Relaxed point defects in Li2Mg2Si3Te3Se6 (P1)

Each is one defect in a periodic cell, named by the atoms that it adds and removes. Nearby atoms may have rearranged, and its site needn't be the most stable one. Unless it was free, the lattice is the bulk crystal's, which may come from another functional.

Se in place of one Mg atom (Li8Mg7Se25Si12Te12, charge +2), relaxed in r2SCAN:
64
Lattice="-7.0292 0.0025 6.6955 7.0297 0.0047 6.696 3.0647 18.4955 0.0101" pbc="T T T"
Se 0.639 14.438 2.346
Te 4.458 16.626 2.343
Se 1.094 6.37 2.391
Se -2.448 0.201 2.525
Te 0.766 10.214 2.5
Se 1.033 1.928 2.583
Se 4.537 12.475 2.738
Si -1.147 1.948 3.037
Si 5.545 14.439 3.095
Si 2.144 8.179 3.223
Li 1.949 4.188 3.379
Mg -1.261 6.454 3.418
Li 2.075 12.554 3.394
Mg 1.787 16.542 3.362
Te -1.319 2.058 5.645
Te 5.72 2.054 5.642
Se -1.673 18.34 5.647
Se 5.317 18.345 5.644
Se -1.066 10.434 5.745
Te -1.363 14.551 5.708
Te 5.887 14.703 5.657
Te 1.936 8.014 5.818
Se -4.695 4.232 5.913
Se 2.333 4.202 5.9
Se 5.758 5.983 5.919
Se 5.808 10.251 5.867
Se 2.117 16.134 5.901
Se -1.263 5.998 5.953
Se 2.115 12.093 6.119
Si -2.52 4.214 6.397
Si 4.508 4.199 6.384
Si 4.251 16.541 6.441
Si -2.791 16.574 6.449
Mg -5.675 1.991 6.721
Mg 1.331 1.993 6.738
Li -2.444 8.218 6.724
Si 0.943 10.145 6.706
Si 8.03 10.353 6.662
Li 0.651 18.119 6.704
Li 7.643 18.202 6.742
Li 4.552 8.063 6.903
Mg -2.583 12.189 6.886
Se 4.461 12.163 6.882
Te -2.458 4.043 8.999
Te 4.574 4.035 8.993
Se 0.625 14.501 9.018
Te 4.472 16.601 9.038
Se 1.115 6.343 9.098
Se -2.446 0.216 9.18
Te 0.728 10.143 9.228
Se 1.031 1.912 9.29
Se -2.727 8.472 9.321
Se 4.304 8.463 9.424
Se 4.495 12.435 9.497
Si -1.152 1.954 9.728
Si 5.575 14.438 9.819
Si 2.137 8.152 9.963
Li 1.961 4.165 10.09
Mg -1.267 6.477 10.069
Li 1.895 12.543 10.126
Mg 1.78 16.58 10.062
Te 1.766 8.075 12.526
Se 2.084 16.292 12.607
Se 2.016 12.232 12.69

Se in place of one Mg atom (Li8Mg7Se25Si12Te12, charge -2), loosely relaxed in r2SCAN:
64
Lattice="-7.0292 0.0025 6.6955 7.0297 0.0047 6.696 3.0647 18.4955 0.0101" pbc="T T T"
Te 4.594 16.667 2.303
Se 1.041 6.375 2.374
Te 0.766 10.179 2.432
Se 0.709 14.462 2.441
Se -2.431 0.198 2.482
Se 4.53 12.381 2.661
Si 5.531 14.355 3.087
Si -1.292 1.961 3.237
Se 0.926 1.982 3.165
Si 2.13 8.18 3.187
Li 1.939 4.285 3.401
Mg -1.301 6.427 3.425
Li 2.063 12.474 3.428
Mg 1.888 16.605 3.354
Se -1.802 18.152 5.42
Te 6.083 2.286 5.579
Te -1.312 14.436 5.739
Te 5.637 14.546 5.708
Te -1.622 2.057 5.782
Se -4.71 4.528 5.801
Te 1.974 8.119 5.765
Se -1.199 10.231 5.765
Se 5.825 10.296 5.768
Se 5.521 18.306 5.797
Se 2.353 4.195 5.895
Se -1.104 5.961 5.942
Se 5.664 6.078 5.936
Se 2.117 16.497 5.926
Se 1.973 12.198 5.99
Si 4.546 4.172 6.335
Si -2.632 4.37 6.357
Si -2.792 16.419 6.421
Mg 1.19 1.944 6.453
Si 7.951 10.323 6.55
Si 4.292 16.566 6.482
Si 0.915 10.291 6.564
Li -2.386 8.127 6.699
Li 8.044 18.396 6.677
Li 4.601 8.253 6.772
Mg -2.608 12.104 6.803
Mg 4.423 12.185 6.783
Li 0.3 18.201 6.891
Se -5.585 0.969 7.556
Se 0.971 1.991 9.047
Te -2.558 4.043 8.968
Te 4.54 4.038 8.972
Se 1.038 6.335 9.071
Te 0.776 10.165 9.138
Se 0.672 14.39 9.118
Te 4.476 16.558 9.085
Se -2.74 8.373 9.246
Se 4.268 8.374 9.315
Se 4.55 12.462 9.338
Se -2.382 0.153 9.353
Si -1.161 1.995 9.731
Si 2.101 8.139 9.912
Si 5.607 14.37 9.851
Li 1.928 4.149 10.05
Mg -1.319 6.405 10.089
Li 2.066 12.474 10.133
Mg 1.81 16.468 10.151
Te 1.912 8.105 12.485
Se 1.988 12.228 12.682
Se 2.053 16.14 12.697

Se in place of one Mg atom (Li8Mg7Se25Si12Te12, charge -4), loosely relaxed in r2SCAN:
64
Lattice="-7.0292 0.0025 6.6955 7.0297 0.0047 6.696 3.0647 18.4955 0.0101" pbc="T T T"
Se 1.216 0.893 1.039
Se 0.994 6.378 2.244
Te 0.726 10.191 2.36
Te 4.606 16.678 2.379
Se 0.74 14.473 2.558
Se -2.449 0.167 2.693
Se 4.568 12.38 2.686
Li 1.832 4.105 3.1
Si 2.09 8.162 3.052
Mg -1.416 6.2 3.227
Si 5.554 14.375 3.156
Se 0.843 1.812 3.279
Li 2.089 12.458 3.4
Mg 1.887 16.666 3.516
Si -1.45 2.035 3.576
Se -1.754 18.061 5.459
Te 5.921 2.554 5.6
Se 2.107 4.301 5.595
Se 5.483 6.37 5.559
Te 1.981 8.104 5.656
Se -1.205 10.219 5.713
Se 5.817 10.363 5.722
Se -4.696 4.264 5.787
Se -1.202 5.874 5.77
Te -1.327 14.372 5.82
Te 5.68 14.546 5.774
Se 1.976 12.197 5.955
Se 5.612 18.326 5.993
Si 4.297 4.513 6.138
Se 9.085 16.154 6.14
Se 2.146 16.489 6.075
Te -1.456 1.854 6.171
Si -2.596 4.168 6.336
Li -2.453 8.021 6.464
Si 0.923 10.264 6.467
Si 7.946 10.278 6.488
Si -2.776 16.412 6.502
Mg 1.34 2.046 6.611
Si 4.333 16.602 6.568
Li 4.566 8.348 6.714
Mg -2.594 12.047 6.841
Mg 4.422 12.233 6.792
Li 5.41 0.118 7.001
Li 0.172 18.218 7.125
Te 4.614 3.945 8.63
Te -2.517 4.049 8.94
Se 1.111 6.316 8.939
Se -2.82 8.441 9.001
Te 0.798 10.164 9.043
Se 1.057 2.019 9.204
Se 0.71 14.413 9.215
Te 4.509 16.562 9.179
Se 4.297 8.363 9.275
Se 4.577 12.469 9.344
Se -2.323 0.172 9.527
Si -1.096 2.057 9.829
Mg -1.313 6.49 9.78
Si 2.115 8.126 9.8
Si 5.628 14.378 9.929
Li 2.182 4.179 9.996
Li 2.096 12.462 10.114
Mg 1.85 16.497 10.294
Te 1.852 8.034 12.373
Se 2.028 12.167 12.651

Se in place of one Mg atom (Li8Mg7Se25Si12Te12, charge +1, atomic moments summing to 0.6 μB), relaxed in r2SCAN:
64
Lattice="-7.0292 0.0025 6.6955 7.0297 0.0047 6.696 3.0647 18.4955 0.0101" pbc="T T T"
Se 1.092 6.355 2.401
Se 0.624 14.422 2.358
Te 4.472 16.651 2.355
Se -2.431 0.197 2.513
Te 0.752 10.183 2.458
Se 1.033 1.958 2.588
Se 4.534 12.503 2.707
Si -1.148 1.948 3.04
Si 5.56 14.449 3.115
Si 2.132 8.182 3.222
Mg 1.795 16.517 3.347
Li 1.953 4.203 3.395
Mg -1.259 6.473 3.417
Li 2.072 12.523 3.383
Te -1.323 2.057 5.652
Te 5.71 2.051 5.654
Se 5.881 10.181 5.709
Te -1.32 14.595 5.728
Te 5.829 14.664 5.667
Se -1.681 18.362 5.655
Se 5.311 18.388 5.659
Te 1.939 8.057 5.807
Se -1.133 10.382 5.764
Se -4.693 4.23 5.919
Se 2.34 4.224 5.912
Se 5.781 5.977 5.932
Se 2.124 16.177 5.889
Se -1.253 5.991 5.951
Se 2.068 12.142 6.091
Si -2.518 4.216 6.404
Si 4.515 4.21 6.398
Si 4.271 16.545 6.422
Si -2.775 16.577 6.468
Si 8.003 10.301 6.599
Mg -5.684 1.996 6.726
Li -2.417 8.236 6.735
Si 0.916 10.201 6.669
Li 0.643 18.116 6.704
Li 7.627 18.168 6.719
Mg 1.327 2.016 6.751
Li 4.604 8.15 6.818
Mg -2.587 12.216 6.85
Se 4.314 11.899 7.035
Te -2.455 4.043 9.01
Te 4.572 4.038 9.007
Se 0.641 14.485 9.025
Te 4.476 16.616 9.026
Se 1.101 6.351 9.097
Se -2.427 0.207 9.188
Te 0.739 10.146 9.21
Se 1.034 1.952 9.303
Se -2.738 8.449 9.311
Se 4.308 8.436 9.353
Se 4.449 12.476 9.581
Si -1.15 1.954 9.74
Si 5.557 14.446 9.842
Si 2.152 8.157 9.954
Li 1.952 4.202 10.1
Mg -1.263 6.496 10.091
Mg 1.799 16.548 10.063
Li 1.893 12.538 10.181
Te 1.911 8.063 12.519
Se 2.103 16.271 12.611
Se 1.997 12.216 12.718

Se in place of one Mg atom (Li8Mg7Se25Si12Te12, charge -1, atomic moments summing to 0.6 μB), loosely relaxed in r2SCAN:
64
Lattice="-7.0292 0.0025 6.6955 7.0297 0.0047 6.696 3.0647 18.4955 0.0101" pbc="T T T"
Te 4.488 16.61 2.29
Se 1.062 6.383 2.379
Te 0.768 10.187 2.427
Se 0.668 14.444 2.392
Se -2.404 0.194 2.505
Se 4.49 12.475 2.647
Se 0.98 2.039 3.039
Si 5.548 14.392 3.1
Si -1.24 1.958 3.223
Si 2.14 8.195 3.193
Li 1.983 4.334 3.427
Mg -1.267 6.475 3.449
Li 2.019 12.484 3.441
Mg 1.813 16.54 3.384
Se -1.751 18.106 5.462
Te 5.924 2.151 5.645
Te -1.313 14.426 5.712
Te 5.668 14.564 5.697
Se 5.404 18.329 5.731
Te -1.522 2.062 5.775
Te 1.981 8.124 5.765
Se -1.197 10.226 5.763
Se 5.828 10.283 5.755
Se 2.378 4.203 5.931
Se -4.694 4.477 5.88
Se 2.083 16.353 5.94
Se -1.088 5.962 5.963
Se 5.747 6.023 5.958
Se 1.962 12.202 5.985
Si 4.563 4.181 6.395
Si -2.6 4.361 6.372
Si -2.821 16.359 6.397
Si 7.949 10.318 6.547
Si 4.255 16.55 6.465
Mg 1.24 1.982 6.612
Si 0.916 10.289 6.567
Li -2.382 8.132 6.723
Mg 4.42 12.171 6.747
Li 7.847 18.271 6.681
Li 4.625 8.225 6.769
Mg -2.617 12.088 6.787
Li 0.437 18.177 6.819
Se -5.636 1.106 7.384
Te 4.576 4.043 9.018
Te -2.5 4.057 9.002
Se 1.065 6.341 9.083
Te 0.767 10.164 9.137
Se 0.645 14.434 9.063
Te 4.485 16.581 9.062
Se 1.009 1.99 9.185
Se -2.409 0.197 9.297
Se -2.727 8.395 9.267
Se 4.284 8.39 9.31
Se 4.499 12.472 9.306
Si -1.15 2 9.756
Si 5.573 14.358 9.819
Si 2.121 8.155 9.915
Li 1.961 4.202 10.117
Mg -1.279 6.453 10.113
Li 2.027 12.482 10.127
Mg 1.806 16.503 10.085
Te 1.926 8.111 12.484
Se 2.032 16.13 12.625
Se 1.982 12.224 12.672

Se in place of one Mg atom (Li8Mg7Se25Si12Te12, charge -3, atomic moments summing to 0.5 μB), loosely relaxed in r2SCAN:
64
Lattice="-7.0292 0.0025 6.6955 7.0297 0.0047 6.696 3.0647 18.4955 0.0101" pbc="T T T"
Se 1.02 6.371 2.302
Te 0.731 10.191 2.383
Te 4.598 16.636 2.352
Se 0.716 14.455 2.498
Se -2.444 0.155 2.598
Se 4.549 12.375 2.669
Si 2.102 8.173 3.105
Si 5.544 14.351 3.13
Se 0.891 1.85 3.241
Li 1.873 4.179 3.243
Mg -1.37 6.297 3.299
Si -1.357 1.949 3.426
Li 2.073 12.455 3.411
Mg 1.877 16.609 3.456
Se -1.796 18.086 5.435
Te 5.982 2.486 5.569
Se 2.186 4.275 5.742
Se 5.545 6.263 5.742
Te 1.975 8.107 5.696
Se -1.203 10.227 5.733
Se 5.822 10.346 5.737
Te 5.648 14.537 5.742
Se -4.714 4.387 5.791
Se -1.156 5.925 5.837
Te -1.304 14.384 5.776
Se 5.596 18.303 5.929
Te -1.541 1.949 6.003
Se 1.969 12.201 5.966
Se 2.118 16.515 6.015
Si 4.381 4.38 6.21
Si -2.622 4.279 6.335
Mg 1.276 1.975 6.535
Si 0.921 10.274 6.503
Si 7.95 10.3 6.509
Si -2.775 16.38 6.462
Si 4.305 16.593 6.511
Li -2.42 8.076 6.571
Li 4.565 8.333 6.735
Mg -2.605 12.069 6.818
Mg 4.412 12.208 6.787
Li 5.573 0.062 6.959
Li 0.167 18.262 7.042
Se -5.725 0.9 7.632
Te 4.609 3.956 8.793
Te -2.543 4.065 8.946
Se 1.073 6.334 8.997
Se 1.009 2.005 9.134
Se -2.787 8.418 9.116
Te 0.784 10.178 9.076
Te 4.473 16.537 9.126
Se 0.687 14.403 9.173
Se 4.28 8.374 9.289
Se 4.559 12.448 9.339
Se -2.366 0.179 9.461
Si -1.136 2.042 9.776
Si 2.104 8.143 9.843
Mg -1.316 6.468 9.935
Si 5.607 14.361 9.884
Li 2.076 4.178 10.006
Li 2.081 12.469 10.124
Mg 1.816 16.494 10.235
Te 1.881 8.068 12.417
Se 2.004 12.203 12.667
Se 2.057 16.145 12.782

Se in place of one Si atom (Li8Mg8Se25Si11Te12, charge +2), loosely relaxed in r2SCAN:
64
Lattice="-7.0292 0.0025 6.6955 7.0297 0.0047 6.696 3.0647 18.4955 0.0101" pbc="T T T"
Te 4.511 16.612 2.347
Se 0.713 14.406 2.363
Se -2.42 0.155 2.487
Se 0.978 6.484 2.46
Se 4.531 12.459 2.543
Se 1.005 1.99 2.583
Se 4.084 8.575 2.632
Si -1.177 1.929 3.016
Si 5.58 14.381 3.072
Te 0.347 10.235 3.22
Li 1.863 4.261 3.359
Mg -1.396 6.402 3.417
Mg 1.841 16.512 3.366
Si 2 8.207 3.491
Li 2.105 12.55 3.582
Te -1.376 2.033 5.628
Te 5.676 2.019 5.634
Se -0.772 10.221 5.607
Se 5.34 18.353 5.645
Te 5.773 14.607 5.663
Te -1.154 14.688 5.706
Se -1.768 18.402 5.657
Se 5.959 10.317 5.782
Se 2.291 4.209 5.875
Se -4.708 4.328 5.891
Se 5.761 5.92 5.877
Se -1.24 5.972 5.949
Se 2.121 16.216 5.914
Te 2.152 7.955 6.018
Se 2.275 12.177 6.137
Si -2.523 4.204 6.394
Si 4.464 4.168 6.361
Si 4.271 16.546 6.439
Si -2.766 16.555 6.463
Mg 1.298 1.971 6.7
Mg -5.741 2.062 6.724
Si 1.304 10.247 6.693
Se 8.116 10.306 6.721
Mg -2.443 12.368 6.66
Li 7.65 18.031 6.699
Li 0.567 18.118 6.709
Li -2.536 8.025 6.761
Li 4.823 8.14 6.859
Mg 4.69 12.274 6.948
Te -2.525 4.004 8.984
Te 4.505 4 8.968
Se 0.659 14.442 8.999
Te 4.52 16.611 9.029
Se 0.93 6.285 9.104
Se -2.434 0.162 9.204
Te 0.66 10.131 9.164
Se 1.004 1.935 9.262
Se 4.201 8.401 9.358
Se 4.574 12.497 9.492
Si -1.171 1.924 9.723
Si 5.638 14.446 9.836
Si 2.029 8.083 9.876
Li 2.017 12.522 9.995
Mg 1.838 16.501 10.037
Li 1.885 4.162 10.071
Mg -1.466 6.529 10.063
Te 1.825 7.902 12.434
Se 2.063 12.306 12.613
Se 2.146 16.077 12.581

Se in place of one Si atom (Li8Mg8Se25Si11Te12, charge +1, atomic moments summing to 0.6 μB), relaxed in r2SCAN:
64
Lattice="-7.0292 0.0025 6.6955 7.0297 0.0047 6.696 3.0647 18.4955 0.0101" pbc="T T T"
Se 1.055 6.431 2.407
Se 0.68 14.414 2.381
Te 4.508 16.585 2.362
Se -2.404 0.156 2.503
Se 1.024 1.974 2.601
Se 4.548 12.445 2.633
Te 0.5 10.226 2.898
Si -1.16 1.931 3.032
Si 5.585 14.367 3.122
Si 2.061 8.23 3.34
Li 1.905 4.251 3.375
Mg -1.307 6.433 3.396
Mg 1.834 16.494 3.38
Li 2.086 12.511 3.524
Te -1.348 2.024 5.644
Te 5.689 2.023 5.647
Se -1.039 10.256 5.734
Te -1.209 14.632 5.736
Te 5.757 14.595 5.713
Se 5.338 18.349 5.668
Se -1.735 18.363 5.675
Se 5.902 10.37 5.782
Se -4.702 4.23 5.903
Se 2.306 4.202 5.893
Se 5.763 5.939 5.879
Se -1.247 5.959 5.933
Te 2.029 8.05 5.892
Se 2.113 16.217 5.932
Se 2.095 12.202 6.073
Si -2.52 4.191 6.393
Si 4.481 4.183 6.371
Si -2.766 16.53 6.476
Si 4.266 16.538 6.46
Si 1.072 10.284 6.646
Mg -5.721 2.001 6.744
Mg 1.317 1.974 6.725
Li -2.494 8.113 6.726
Se 8.072 10.374 6.738
Mg -2.452 12.253 6.745
Li 0.591 18.118 6.72
Li 7.654 18.076 6.713
Li 4.725 8.188 6.772
Mg 4.512 12.265 6.903
Te -2.489 4.015 8.993
Te 4.54 4.011 8.982
Se 1.007 6.289 9.025
Te 4.514 16.6 9.049
Se 0.669 14.422 9.058
Se -2.42 0.165 9.212
Te 0.755 10.132 9.19
Se 1.021 1.939 9.283
Se 4.276 8.377 9.283
Se -2.838 8.528 9.294
Se 4.526 12.491 9.454
Si -1.159 1.93 9.736
Si 2.114 8.077 9.849
Si 5.605 14.412 9.855
Mg -1.352 6.531 10.046
Li 1.906 4.189 10.079
Mg 1.835 16.496 10.057
Li 2.017 12.51 10.163
Te 1.881 7.853 12.366
Se 2.127 16.141 12.607
Se 2.04 12.452 12.768

Te in place of one Li atom (Li7Mg8Se24Si12Te13, charge +1), loosely relaxed in r2SCAN:
64
Lattice="-7.0292 0.0025 6.6955 7.0297 0.0047 6.696 3.0647 18.4955 0.0101" pbc="T T T"
Se 1.086 6.311 2.326
Te 0.783 10.122 2.411
Se 0.683 14.407 2.401
Te 4.405 16.657 2.408
Se -2.461 0.204 2.552
Se 1.037 1.919 2.609
Se 4.516 12.472 2.744
Si -1.148 1.948 3.051
Si 2.152 8.105 3.179
Si 5.447 14.444 3.178
Li 1.964 4.193 3.372
Mg -1.247 6.492 3.373
Mg 1.75 16.535 3.411
Li 2.014 12.437 3.516
Te -1.314 2.043 5.661
Te 5.734 2.063 5.654
Te 1.935 8.027 5.734
Se -1.206 10.255 5.692
Se 5.87 10.3 5.702
Se -1.713 18.335 5.699
Se 5.319 18.336 5.69
Te -1.319 14.603 5.768
Te 5.687 14.552 5.757
Se -4.672 4.21 5.928
Se 2.358 4.2 5.887
Se -1.225 5.97 5.909
Se 5.798 5.983 5.897
Se 2.087 16.214 5.958
Se 1.928 12.166 6.064
Si -2.493 4.211 6.4
Si 4.532 4.221 6.376
Si 0.899 10.196 6.541
Si 4.239 16.539 6.486
Si -2.83 16.565 6.514
Si 7.944 10.189 6.56
Mg 1.34 2.003 6.736
Li -2.388 8.186 6.728
Li 4.617 8.183 6.683
Mg 4.381 12.116 6.713
Li 0.613 18.15 6.75
Mg -5.676 1.999 6.753
Li 7.621 18.243 6.771
Mg -2.371 12.136 6.906
Se 0.472 14.707 8.925
Te 4.59 4.035 8.993
Te -2.426 4.05 9.005
Te 0.598 9.911 9.042
Se 1.174 6.182 9.083
Te 4.464 16.556 9.085
Se -2.437 0.214 9.226
Se 4.303 8.417 9.227
Se 1.04 1.877 9.289
Se -2.725 8.415 9.265
Se 4.672 12.377 9.396
Si -1.141 1.957 9.741
Si 2.147 8.087 9.81
Si 5.629 14.422 9.892
Mg -1.178 6.51 10.041
Li 2.01 4.085 10.127
Mg 1.793 16.586 10.155
Te 2.284 13.007 10.469
Te 1.961 8.065 12.406
Se 2.036 16.313 12.699
Se 2.079 12.214 13.027

Te in place of one Li atom (Li7Mg8Se24Si12Te13, charge +3), loosely relaxed in r2SCAN:
64
Lattice="-7.0292 0.0025 6.6955 7.0297 0.0047 6.696 3.0647 18.4955 0.0101" pbc="T T T"
Se 0.63 14.442 2.32
Te 4.432 16.686 2.341
Se 1.185 6.399 2.416
Se -2.468 0.21 2.491
Te 0.823 10.222 2.521
Se 1.018 1.95 2.571
Se 4.421 12.482 2.751
Si -1.16 1.944 3.042
Si 5.371 14.455 3.164
Si 2.226 8.209 3.261
Li 1.969 4.182 3.428
Mg -1.174 6.429 3.433
Mg 1.751 16.576 3.371
Li 1.972 12.61 3.544
Te -1.318 2.024 5.647
Te 5.695 2.039 5.643
Se -1.761 18.346 5.629
Te -1.346 14.577 5.707
Te 5.725 14.609 5.707
Se 5.285 18.346 5.657
Te 2.001 8.124 5.834
Se 5.869 10.163 5.761
Se -4.661 4.238 5.859
Se 2.061 16.18 5.911
Se 2.345 4.266 5.952
Se -1.179 5.943 5.954
Se 5.825 5.961 5.979
Se -1.107 10.243 5.974
Se 2.004 12.332 6.118
Si -2.493 4.194 6.384
Si 4.526 4.198 6.419
Si -2.835 16.562 6.438
Si 4.202 16.557 6.444
Si 1.052 10.357 6.548
Mg 4.517 12.158 6.604
Mg -5.706 2.032 6.705
Mg 1.332 2.022 6.734
Si 7.905 10.114 6.685
Li 7.62 18.139 6.703
Li 0.578 18.157 6.683
Li -2.305 8.085 6.851
Li 4.653 8.113 6.867
Mg -2.423 12.203 6.918
Se 0.444 14.584 8.924
Te -2.452 4.064 8.998
Te 4.578 4.053 9.018
Se 1.016 6.724 9.035
Te 4.409 16.557 9.049
Se -2.46 0.245 9.175
Se 1.033 1.966 9.292
Se -2.657 8.49 9.34
Te 0.84 10.255 9.278
Se 4.785 12.297 9.309
Se 4.414 8.48 9.431
Si -1.151 1.979 9.73
Si 5.586 14.434 9.832
Li 1.894 4.299 9.997
Si 2.304 8.221 10.11
Mg 1.742 16.639 10.088
Mg -1.318 6.49 10.18
Te 2.205 12.704 10.235
Te 2.032 8.006 12.636
Se 2.053 16.142 12.593
Se 2.008 12.107 12.892

Te in place of one Li atom (Li7Mg8Se24Si12Te13, charge -1), loosely relaxed in r2SCAN:
64
Lattice="-7.0292 0.0025 6.6955 7.0297 0.0047 6.696 3.0647 18.4955 0.0101" pbc="T T T"
Se 1.095 6.371 2.429
Se 0.61 14.412 2.416
Te 4.399 16.61 2.375
Te 0.749 10.189 2.487
Se 0.997 2.009 2.737
Se 4.536 12.505 2.74
Si -1.213 2.015 3.093
Si 5.61 14.428 3.172
Si 2.131 8.202 3.262
Mg 1.602 16.646 3.272
Mg -1.243 6.577 3.445
Li 1.981 4.249 3.46
Li 2.04 12.514 3.499
Se -1.868 18.464 5.648
Te -1.515 2.03 5.702
Te 5.823 2.199 5.701
Te 6.135 14.398 5.749
Se 2.776 15.291 5.744
Se 5.31 18.243 5.667
Te 1.907 8.048 5.826
Se -1.238 10.288 5.815
Se 5.8 10.272 5.828
Te -1.428 14.516 5.763
Te 1.002 17.158 5.891
Se 2.286 4.09 5.966
Se -4.719 4.294 5.989
Se -1.278 6.137 5.976
Se 5.626 6.058 5.986
Se 1.972 12.102 6.029
Si -2.504 4.322 6.391
Si 4.456 4.222 6.467
Si 4.62 16.292 6.538
Si -2.799 16.584 6.475
Li 7.726 18.313 6.496
Si 0.875 10.235 6.62
Si 7.92 10.282 6.609
Mg 1.196 1.848 6.718
Li -2.491 8.264 6.794
Li 4.533 8.264 6.82
Mg 4.448 12.226 6.788
Mg -5.62 2.065 6.901
Mg -2.631 12.155 6.887
Se 4.565 0.37 8.964
Te -2.444 4.117 9.028
Se 0.665 14.502 9.01
Te 4.565 4.147 9.078
Te 4.558 16.615 9.097
Se 1.093 6.345 9.152
Te 0.705 10.156 9.187
Se -2.446 0.325 9.269
Se 1.025 1.987 9.281
Se -2.742 8.46 9.34
Se 4.268 8.478 9.35
Se 4.444 12.486 9.354
Si -1.152 2.027 9.781
Si 5.527 14.36 9.887
Si 2.115 8.195 9.966
Mg 1.79 16.623 9.991
Mg -1.264 6.529 10.144
Li 1.973 12.531 10.129
Li 1.95 4.196 10.168
Te 1.879 8.065 12.53
Se 2.094 16.285 12.564
Se 2.006 12.14 12.692

Te in place of one Li atom (Li7Mg8Se24Si12Te13, charge -3), loosely relaxed in r2SCAN:
64
Lattice="-7.0292 0.0025 6.6955 7.0297 0.0047 6.696 3.0647 18.4955 0.0101" pbc="T T T"
Se -2.198 0.141 2.339
Se 1.054 6.392 2.399
Se 1.09 1.997 2.518
Te 0.692 10.185 2.528
Se 0.758 14.393 2.6
Te 4.334 16.352 2.559
Se 4.636 12.365 2.819
Si -1.09 1.976 2.982
Li 2.08 4.235 3.249
Si 2.099 8.202 3.246
Si 5.653 14.327 3.285
Mg -1.313 6.439 3.38
Li 2.137 12.431 3.488
Mg 1.658 16.562 3.728
Te -1.355 2.039 5.568
Te 5.665 2.541 5.739
Se 2.127 4.359 5.821
Te 1.917 8.054 5.827
Se 5.832 10.316 5.837
Se 5.704 18.287 5.811
Se -4.705 4.023 5.897
Se -1.367 6.033 5.891
Se 5.485 6.352 5.888
Se -1.202 10.173 5.864
Te -1.129 14.125 5.873
Te 5.901 14.46 5.862
Se 2.01 12.138 6.032
Se 2.342 16.483 6.184
Te -0.79 17.77 6.248
Si 4.298 4.51 6.329
Mg 1.362 1.951 6.498
Si -2.539 4.207 6.471
Li 8.306 18.139 6.512
Mg -5.458 1.638 6.621
Si 0.924 10.251 6.632
Si 4.525 16.517 6.553
Si 7.935 10.225 6.658
Si -2.572 16.085 6.653
Li -2.493 8.14 6.786
Li 4.477 8.413 6.835
Mg 4.449 12.209 6.868
Mg -2.602 12.001 6.969
Se 1.053 2.312 8.993
Te -2.407 4.01 8.967
Te 4.542 4.093 8.96
Se -2.223 0.211 9.12
Se 1.041 6.391 9.146
Te 0.774 10.232 9.209
Se 0.712 14.484 9.178
Te 4.65 16.49 9.175
Se -2.786 8.505 9.302
Se 4.26 8.435 9.369
Se 4.528 12.391 9.416
Mg -1.413 6.426 9.994
Si 2.093 8.201 9.966
Si 5.645 14.257 9.979
Si -0.723 1.5 10.114
Li 1.984 4.268 10.139
Mg 1.95 16.619 10.241
Li 2.073 12.567 10.262
Se 0.327 0.164 11.594
Te 1.887 8.015 12.531
Se 2.313 15.637 12.715
Se 2.017 12.097 12.805

Te in place of one Li atom (Li7Mg8Se24Si12Te13, charge +2, atomic moments summing to 0.6 μB), loosely relaxed in r2SCAN:
64
Lattice="-7.0292 0.0025 6.6955 7.0297 0.0047 6.696 3.0647 18.4955 0.0101" pbc="T T T"
Se 1.138 6.382 2.388
Se 0.679 14.449 2.362
Te 4.436 16.679 2.363
Se -2.465 0.223 2.517
Te 0.821 10.196 2.486
Se 1.022 1.952 2.589
Se 4.455 12.491 2.758
Si -1.159 1.963 3.046
Si 2.2 8.177 3.239
Si 5.414 14.456 3.18
Li 1.957 4.203 3.406
Mg -1.219 6.491 3.406
Mg 1.767 16.581 3.388
Li 1.993 12.559 3.563
Te -1.319 2.044 5.653
Te 5.709 2.057 5.65
Se 5.888 10.249 5.742
Te -1.329 14.601 5.744
Te 5.711 14.6 5.741
Se -1.741 18.359 5.657
Se 5.294 18.35 5.672
Te 1.987 8.089 5.804
Se -1.148 10.255 5.836
Se -4.673 4.239 5.899
Se 2.347 4.24 5.925
Se -1.204 5.963 5.93
Se 2.066 16.205 5.932
Se 5.81 5.974 5.953
Se 1.98 12.265 6.124
Si -2.499 4.209 6.39
Si 4.524 4.214 6.406
Si -2.834 16.577 6.465
Si 4.212 16.557 6.465
Si 7.94 10.169 6.64
Si 0.989 10.291 6.567
Mg -5.696 2.027 6.728
Mg 1.331 2.018 6.737
Mg 4.467 12.156 6.675
Li 0.588 18.164 6.709
Li 7.614 18.19 6.733
Li -2.343 8.14 6.793
Li 4.651 8.164 6.79
Mg -2.386 12.181 6.925
Se 0.47 14.628 8.95
Te -2.452 4.053 9
Te 4.582 4.063 9.012
Se 1.095 6.406 9.072
Te 4.431 16.551 9.066
Se -2.452 0.234 9.195
Te 0.712 10.113 9.155
Se 1.032 1.933 9.293
Se -2.677 8.439 9.315
Se 4.337 8.476 9.333
Se 4.774 12.338 9.365
Si -1.15 1.971 9.736
Si 5.633 14.439 9.865
Si 2.199 8.157 9.954
Li 1.948 4.204 10.066
Mg -1.257 6.466 10.125
Mg 1.759 16.618 10.114
Te 2.306 12.885 10.386
Te 2.002 8.06 12.519
Se 2.04 16.24 12.644
Se 2.058 12.187 12.967
